Relaxed crystal structures

NaPb2Br5 (I4/mcm), relaxed in r2SCAN+rVV10:
{"group": "I4/mcm", "cell": {"a": 8.284, "c": 13.84}, "sites": [["Na", "4a", 0, 0, 0.25], ["Pb", "8h", 0.1603, 0.6603, 0], ["Br", "4c", 0, 0, 0], ["Br", "16l", 0.1578, 0.6578, 0.356]]}

LiPb2Br5 (I4/mcm), relaxed in r2SCAN+rVV10:
{"group": "I4/mcm", "cell": {"a": 8.406, "c": 14.772}, "sites": [["Li", "4b", 0, 0.5, 0.25], ["Pb", "8h", 0.162, 0.662, 0], ["Br", "4c", 0, 0, 0], ["Br", "16l", 0.1507, 0.6507, 0.3673]]}

NaPb2Br5 (C2/c), relaxed in r2SCAN+rVV10:
{"group": "C2/c", "cell": {"a": 16.589, "b": 7.145, "c": 7.99, "beta": 95.38}, "sites": [["Na", "4d", 0.25, 0.25, 0.5], ["Pb", "8f", 0.1027, 0.2628, 0.0579], ["Br", "8f", 0.0866, 0.1179, 0.4201], ["Br", "8f", 0.2215, 0.5897, 0.3189], ["Br", "4e", 0, 0.5722, 0.25]]}

LiPb2Br5 (C2/c), relaxed in r2SCAN+rVV10:
{"group": "C2/c", "cell": {"a": 16.556, "b": 6.976, "c": 7.788, "beta": 95.87}, "sites": [["Li", "4d", 0.25, 0.25, 0.5], ["Pb", "8f", 0.1057, 0.2697, 0.0658], ["Br", "8f", 0.0916, 0.1268, 0.4307], ["Br", "8f", 0.2223, 0.5724, 0.3124], ["Br", "4e", 0, 0.5741, 0.25]]}

LiSn2Br5 (C2/c), relaxed in r2SCAN+rVV10:
{"group": "C2/c", "cell": {"a": 16.703, "b": 6.789, "c": 7.925, "beta": 96.91}, "sites": [["Li", "4d", 0.25, 0.25, 0.5], ["Sn", "8f", 0.1087, 0.262, 0.0344], ["Br", "8f", 0.0961, 0.117, 0.417], ["Br", "8f", 0.2213, 0.5886, 0.3158], ["Br", "4e", 0, 0.5962, 0.25]]}

LiGe2Br5 (C2/c), relaxed in r2SCAN+rVV10:
{"group": "C2/c", "cell": {"a": 17.075, "b": 6.563, "c": 7.783, "beta": 98.08}, "sites": [["Li", "4d", 0.25, 0.25, 0.5], ["Ge", "8f", 0.1103, 0.2614, -0.0094], ["Br", "8f", 0.1023, 0.0971, 0.3958], ["Br", "8f", 0.2134, 0.5969, 0.3097], ["Br", "4e", 0, 0.5976, 0.25]]}

LiPb2Br5 (Pbam), relaxed in r2SCAN+rVV10:
{"group": "Pbam", "cell": {"a": 12.367, "b": 8.576, "c": 4.259}, "sites": [["Li", "2a", 0, 0, 0], ["Pb", "4h", 0.3155, -0.0197, 0.5], ["Br", "2c", 0, 0.5, 0], ["Br", "4h", 0.0909, 0.1617, 0.5], ["Br", "4g", 0.3145, 0.3239, 0]]}

NaSn2Br5 (C2/c), relaxed in r2SCAN+rVV10:
{"group": "C2/c", "cell": {"a": 16.83, "b": 6.995, "c": 8.196, "beta": 96.52}, "sites": [["Na", "4d", 0.25, 0.25, 0.5], ["Sn", "8f", 0.1056, 0.2573, 0.021], ["Br", "8f", 0.0913, 0.104, 0.4058], ["Br", "8f", 0.2197, 0.6042, 0.3197], ["Br", "4e", 0, 0.5969, 0.25]]}
